Relaxed surfaces of BaMg30B42 (P-62m)

Miller indices refer to the conventional cell with roughly a = 5.3 Å, c = 36.1 Å. A slab's termination, or an adsorbate's site, needn't be the most stable one. Unless it was free, the lattice is the bulk crystal's, which may come from another functional.

A (0001) slab (84 B, 2 Ba and 60 Mg atoms), relaxed in r2SCAN:
146
Lattice="5.3301 0 0 0 9.232 0 0 0 51.8716" pbc="T T F"
Ba 5.328 0 8.09
Mg 2.655 1.513 10.855
Mg 2.655 7.719 10.855
Mg 5.318 3.044 11.006
Mg 2.656 4.616 11.007
Mg 5.318 6.188 11.006
Mg 5.319 0 11.382
Mg 1.774 3.068 13.729
Mg 4.444 4.616 13.736
Mg 1.774 6.164 13.729
Mg 1.801 0 13.776
Mg 4.434 1.553 13.787
Mg 4.434 7.679 13.787
B 0.002 0 15.418
B 3.557 0 15.43
B 0.892 1.542 15.425
B 2.663 1.542 15.414
B 0.002 3.081 15.405
B 3.552 3.082 15.413
B 0.889 4.616 15.406
B 2.664 4.616 15.395
B 0.002 6.151 15.405
B 3.552 6.15 15.413
B 0.892 7.69 15.425
B 2.663 7.69 15.414
Mg 1.779 0 17.182
Mg 4.442 1.542 17.18
Mg 1.778 3.079 17.175
Mg 4.443 4.616 17.173
Mg 1.778 6.153 17.175
Mg 4.442 7.69 17.18
B 3.557 0 18.906
B 5.329 0 18.91
B 0.892 1.539 18.906
B 2.664 1.539 18.91
B 3.557 3.078 18.904
B 5.329 3.078 18.908
B 0.892 4.616 18.903
B 2.664 4.616 18.907
B 3.557 6.154 18.904
B 5.329 6.154 18.908
B 0.892 7.693 18.906
B 2.664 7.693 18.91
Mg 1.778 0 20.664
Mg 4.443 1.539 20.664
Mg 1.778 3.078 20.663
Mg 4.443 4.616 20.662
Mg 1.778 6.154 20.663
Mg 4.443 7.693 20.664
B 0 0 22.421
B 3.556 0 22.423
B 0.891 1.539 22.422
B 2.665 1.539 22.421
B 0 3.077 22.421
B 3.556 3.077 22.422
B 0.891 4.616 22.422
B 2.665 4.616 22.42
B 0 6.155 22.421
B 3.556 6.155 22.422
B 0.891 7.693 22.422
B 2.665 7.693 22.421
Mg 1.778 0 24.18
Mg 4.442 1.539 24.18
Mg 1.777 3.077 24.18
Mg 4.443 4.616 24.18
Mg 1.777 6.155 24.18
Mg 4.442 7.693 24.18
B 0 0 25.936
B 3.554 0 25.936
B 0.889 1.539 25.936
B 2.665 1.539 25.936
B 0 3.077 25.936
B 3.554 3.077 25.936
B 0.889 4.616 25.936
B 2.665 4.616 25.936
B 0 6.155 25.936
B 3.554 6.155 25.936
B 0.889 7.693 25.936
B 2.665 7.693 25.936
Mg 1.777 0 27.691
Mg 4.443 1.539 27.691
Mg 1.777 3.077 27.691
Mg 4.443 4.616 27.691
Mg 1.777 6.155 27.691
Mg 4.443 7.693 27.691
B 3.556 0 29.45
B 0.891 1.539 29.45
B 3.556 3.077 29.449
B 0.891 4.616 29.449
B 3.556 6.155 29.449
B 0.891 7.693 29.45
B 0 0 29.451
B 2.665 1.539 29.451
B 0 3.077 29.45
B 2.665 4.616 29.451
B 0 6.155 29.45
B 2.665 7.693 29.451
Mg 1.778 0 31.209
Mg 4.443 1.538 31.209
Mg 1.778 3.077 31.208
Mg 4.443 4.616 31.207
Mg 1.778 6.155 31.208
Mg 4.443 7.694 31.209
B 3.557 0 32.968
B 5.329 0 32.965
B 0.891 1.538 32.968
B 2.664 1.538 32.963
B 3.557 3.077 32.966
B 5.329 3.077 32.961
B 0.891 4.616 32.965
B 2.664 4.616 32.962
B 3.557 6.155 32.966
B 5.329 6.155 32.961
B 0.891 7.694 32.968
B 2.664 7.694 32.963
Mg 1.778 0 34.699
Mg 4.443 1.537 34.697
Mg 1.777 3.074 34.692
Mg 4.444 4.616 34.69
Mg 1.777 6.158 34.692
Mg 4.443 7.695 34.697
B 3.557 3.074 36.447
B 0.892 4.616 36.442
B 3.557 6.158 36.447
B 3.554 0 36.466
B 5.329 0 36.477
B 0.887 1.534 36.458
B 2.667 1.535 36.466
B 5.328 3.074 36.457
B 2.667 4.616 36.454
B 5.328 6.158 36.457
B 0.887 7.698 36.458
B 2.667 7.697 36.466
Mg 1.779 0 38.135
Mg 4.439 1.548 38.142
Mg 1.769 3.063 38.084
Mg 4.466 4.616 38.095
Mg 1.769 6.169 38.084
Mg 4.439 7.684 38.142
Mg 2.654 4.616 40.49
Mg 5.321 0 40.864
Mg 2.653 1.572 40.866
Mg 2.653 7.66 40.866
Mg 5.32 3.103 41.017
Mg 5.32 6.129 41.017
Ba 2.663 4.616 43.782

A (0001) slab with B6Mg12 beyond the crystal's formula (48 B, 1 Ba and 42 Mg atoms), relaxed in r2SCAN:
91
Lattice="5.3301 0 0 -2.665 4.616 0 0 0 62.4229" pbc="T T F"
Mg 0.948 1.436 8.776
Mg -1.717 2.974 8.777
Mg 0.948 4.513 8.776
Mg -0.829 1.436 11.509
Mg 1.836 2.975 11.509
Mg -0.829 4.514 11.509
B 0.947 1.437 13.172
B 2.724 1.436 13.182
B -1.718 2.975 13.172
B 0.059 2.975 13.182
B -2.606 4.513 13.182
B 0.947 4.514 13.172
Mg -0.829 1.437 14.941
Mg 1.836 2.975 14.941
Mg -0.829 4.514 14.941
B 0.947 1.437 16.676
B 2.724 1.437 16.673
B -1.718 2.975 16.676
B 0.059 2.975 16.673
B -2.606 4.514 16.674
B 0.947 4.514 16.676
Mg -0.83 1.437 18.431
Mg 1.835 2.976 18.431
Mg -0.83 4.514 18.431
B 0.947 1.438 20.189
B 2.723 1.437 20.186
B -1.718 2.976 20.189
B 0.058 2.976 20.186
B -2.607 4.515 20.188
B 0.947 4.515 20.189
Mg -0.831 1.439 21.92
Mg 1.834 2.975 21.92
Mg -0.829 4.515 21.92
B 0.946 1.437 23.677
B 2.723 1.438 23.684
B -1.719 2.978 23.677
B 0.058 2.977 23.684
B -2.607 4.516 23.689
B 0.948 4.515 23.677
Mg -0.841 1.456 25.337
Mg 1.824 2.959 25.338
Mg -0.81 4.516 25.338
Mg -2.608 4.516 27.798
Mg 2.723 1.439 28.229
Mg 0.057 2.978 28.229
Ba -2.607 4.516 31.211
Mg 2.723 1.439 34.194
Mg 0.057 2.978 34.194
Mg -2.608 4.516 34.625
Mg -0.841 1.456 37.085
Mg 1.824 2.959 37.085
Mg -0.81 4.516 37.085
B 0.946 1.437 38.746
B 2.723 1.438 38.739
B -1.719 2.978 38.746
B 0.058 2.977 38.739
B -2.607 4.516 38.734
B 0.948 4.515 38.746
Mg -0.831 1.439 40.503
Mg 1.834 2.975 40.503
Mg -0.829 4.515 40.503
B 0.947 1.438 42.234
B 2.723 1.437 42.237
B -1.718 2.976 42.234
B 0.058 2.976 42.237
B -2.607 4.515 42.235
B 0.947 4.515 42.234
Mg -0.83 1.437 43.992
Mg 1.835 2.976 43.992
Mg -0.83 4.514 43.992
B 0.947 1.437 45.746
B 2.724 1.437 45.749
B -1.718 2.975 45.746
B 0.059 2.975 45.749
B -2.606 4.514 45.749
B 0.947 4.514 45.746
Mg -0.829 1.437 47.482
Mg 1.836 2.975 47.482
Mg -0.829 4.514 47.482
B 2.724 1.436 49.241
B 0.059 2.975 49.241
B -2.606 4.513 49.241
B 0.947 1.437 49.251
B -1.718 2.975 49.251
B 0.947 4.514 49.251
Mg -0.829 1.436 50.914
Mg 1.836 2.975 50.914
Mg -0.829 4.514 50.914
Mg 0.948 1.436 53.647
Mg -1.717 2.974 53.646
Mg 0.948 4.513 53.647

A (0001) slab with B18Mg18 beyond the crystal's formula (60 B, 1 Ba and 48 Mg atoms), relaxed in r2SCAN:
109
Lattice="5.3301 0 0 -2.665 4.616 0 0 0 69.3843" pbc="T T F"
Mg 0.953 1.481 8.762
Mg -1.713 3.02 8.762
Mg 0.953 4.559 8.762
Mg -0.824 1.482 11.49
Mg 1.841 3.02 11.49
Mg -0.824 4.559 11.49
B 0.952 1.482 13.154
B 2.73 1.481 13.164
B -1.713 3.021 13.154
B 0.065 3.02 13.164
B -2.6 4.559 13.164
B 0.953 4.559 13.154
Mg -0.824 1.482 14.922
Mg 1.841 3.02 14.922
Mg -0.824 4.559 14.922
B 0.953 1.482 16.656
B 2.729 1.482 16.652
B -1.712 3.02 16.656
B 0.064 3.021 16.652
B -2.601 4.559 16.652
B 0.953 4.559 16.656
Mg -0.824 1.482 18.406
Mg 1.841 3.021 18.406
Mg -0.824 4.559 18.406
B 0.953 1.483 20.168
B 2.729 1.483 20.17
B -1.712 3.021 20.168
B 0.064 3.021 20.17
B -2.601 4.56 20.17
B 0.952 4.56 20.168
Mg -0.824 1.483 21.931
Mg 1.841 3.022 21.931
Mg -0.824 4.56 21.931
B 0.952 1.484 23.687
B 2.729 1.484 23.683
B -1.713 3.022 23.687
B 0.064 3.022 23.683
B -2.601 4.561 23.685
B 0.952 4.561 23.687
Mg -0.825 1.485 25.415
Mg 1.84 3.022 25.416
Mg -0.823 4.561 25.416
B 0.951 1.483 27.171
B 2.729 1.484 27.178
B -1.714 3.024 27.171
B 0.064 3.023 27.178
B -2.602 4.562 27.184
B 0.953 4.562 27.171
Mg -0.836 1.503 28.83
Mg 1.83 3.005 28.83
Mg -0.804 4.562 28.83
Mg -2.601 4.564 31.286
Mg 2.729 1.487 31.717
Mg 0.064 3.026 31.719
Ba -2.592 4.574 34.693
Mg 2.744 1.508 37.668
Mg 0.079 3.047 37.669
Mg -2.586 4.586 38.101
Mg -0.818 1.527 40.556
Mg 1.847 3.03 40.557
Mg -0.787 4.587 40.556
B 0.969 1.508 42.215
B 2.746 1.509 42.207
B -1.696 3.049 42.215
B 0.081 3.048 42.207
B -2.584 4.587 42.202
B 0.971 4.587 42.215
Mg -0.808 1.51 43.97
Mg 1.857 3.047 43.97
Mg -0.806 4.587 43.97
B 0.97 1.509 45.698
B 2.747 1.509 45.702
B -1.695 3.048 45.698
B 0.082 3.048 45.702
B -2.583 4.587 45.701
B 0.97 4.587 45.698
Mg -0.806 1.51 47.453
Mg 1.859 3.048 47.453
Mg -0.806 4.587 47.453
B 0.971 1.51 49.215
B 2.748 1.51 49.215
B -1.694 3.048 49.215
B 0.083 3.048 49.215
B -2.582 4.587 49.215
B 0.971 4.587 49.215
Mg -0.805 1.51 50.978
Mg 1.86 3.048 50.978
Mg -0.805 4.587 50.978
B 0.972 1.51 52.732
B 2.749 1.51 52.727
B -1.693 3.049 52.732
B 0.084 3.049 52.727
B -2.581 4.587 52.727
B 0.972 4.587 52.732
Mg -0.804 1.51 54.461
Mg 1.861 3.049 54.461
Mg -0.804 4.588 54.461
B 0.972 1.51 56.219
B 2.75 1.51 56.229
B -1.693 3.049 56.219
B 0.085 3.049 56.229
B -2.581 4.587 56.229
B 0.972 4.588 56.219
Mg -0.804 1.51 57.892
Mg 1.861 3.049 57.892
Mg -0.804 4.588 57.892
Mg 2.75 1.51 60.622
Mg 0.085 3.049 60.622
Mg -2.58 4.587 60.622

A (0001) slab with B42Mg24 beyond the crystal's formula (84 B, 1 Ba and 54 Mg atoms), relaxed in r2SCAN:
139
Lattice="5.3301 0 0 -2.665 4.616 0 0 0 76.2226" pbc="T T F"
Mg 1.776 0 7.866
Mg -0.888 1.538 7.866
Mg 1.777 3.078 7.866
B 0 0 9.549
B 3.553 0 9.55
B 0.888 1.539 9.55
B 2.665 1.539 9.55
B -1.777 3.077 9.55
B 0 3.077 9.55
Mg 1.777 0 11.315
Mg -0.888 1.539 11.315
Mg 1.777 3.077 11.315
B 0 0 13.047
B 3.553 0 13.047
B 0.888 1.539 13.047
B 2.665 1.539 13.048
B -1.777 3.077 13.047
B 0 3.077 13.048
Mg 1.777 0 14.801
Mg -0.888 1.539 14.801
Mg 1.777 3.077 14.801
B 0 0 16.561
B 3.553 0 16.562
B 0.888 1.539 16.562
B 2.665 1.539 16.561
B -1.777 3.077 16.562
B 0 3.077 16.561
Mg 1.777 0 18.316
Mg -0.888 1.539 18.316
Mg 1.777 3.077 18.316
B 0 0 20.075
B 3.553 0 20.074
B 0.888 1.539 20.074
B 2.665 1.539 20.074
B -1.777 3.077 20.074
B 0 3.077 20.074
Mg 1.777 0 21.831
Mg -0.888 1.539 21.831
Mg 1.777 3.077 21.831
B 0 0 23.589
B 3.553 0 23.587
B 0.888 1.539 23.587
B 2.665 1.539 23.588
B -1.777 3.077 23.587
B 0 3.077 23.588
Mg 1.777 0 25.349
Mg -0.888 1.539 25.349
Mg 1.777 3.077 25.349
B 0 0 27.099
B 3.553 0 27.103
B 0.888 1.539 27.103
B 2.665 1.539 27.098
B -1.777 3.077 27.103
B 0 3.077 27.098
Mg 1.778 0 28.829
Mg -0.889 1.54 28.829
Mg 1.776 3.076 28.829
B 0 0 30.6
B 3.555 0 30.587
B 0.888 1.538 30.587
B 2.665 1.539 30.595
B -1.777 3.078 30.587
B 0 3.077 30.595
Mg 1.798 0 32.247
Mg -0.899 1.557 32.247
Mg 1.766 3.059 32.247
Mg 0 0 34.703
Mg 2.665 1.539 35.138
Mg 0 3.077 35.138
Ba 0 0 38.111
Mg 2.665 1.539 41.085
Mg 0 3.077 41.085
Mg 0 0 41.52
Mg 1.798 0 43.975
Mg -0.899 1.557 43.975
Mg 1.766 3.059 43.975
B 0 0 45.622
B 3.555 0 45.636
B 0.888 1.538 45.636
B 2.665 1.539 45.628
B -1.777 3.078 45.636
B 0 3.077 45.628
Mg 1.778 0 47.394
Mg -0.889 1.54 47.394
Mg 1.776 3.076 47.394
B 0 0 49.123
B 3.553 0 49.12
B 0.888 1.539 49.12
B 2.665 1.539 49.125
B -1.777 3.077 49.12
B 0 3.077 49.125
Mg 1.777 0 50.874
Mg -0.888 1.539 50.874
Mg 1.777 3.077 50.874
B 0 0 52.634
B 3.553 0 52.635
B 0.888 1.539 52.635
B 2.665 1.539 52.634
B -1.777 3.077 52.635
B 0 3.077 52.634
Mg 1.777 0 54.392
Mg -0.888 1.539 54.392
Mg 1.777 3.077 54.392
B 0 0 56.148
B 3.553 0 56.149
B 0.888 1.539 56.149
B 2.665 1.539 56.148
B -1.777 3.077 56.149
B 0 3.077 56.148
Mg 1.777 0 57.906
Mg -0.888 1.539 57.906
Mg 1.777 3.077 57.906
B 0 0 59.662
B 3.553 0 59.661
B 0.888 1.539 59.661
B 2.665 1.539 59.661
B -1.777 3.077 59.661
B 0 3.077 59.661
Mg 1.777 0 61.422
Mg -0.888 1.539 61.422
Mg 1.777 3.077 61.422
B 0 0 63.175
B 3.553 0 63.176
B 0.888 1.539 63.176
B 2.665 1.539 63.175
B -1.777 3.077 63.176
B 0 3.077 63.175
Mg 1.777 0 64.908
Mg -0.888 1.539 64.908
Mg 1.777 3.077 64.908
B 0 0 66.674
B 3.553 0 66.673
B 0.888 1.539 66.673
B 2.665 1.539 66.672
B -1.777 3.077 66.673
B 0 3.077 66.672
Mg 1.776 0 68.357
Mg -0.888 1.538 68.357
Mg 1.777 3.078 68.357
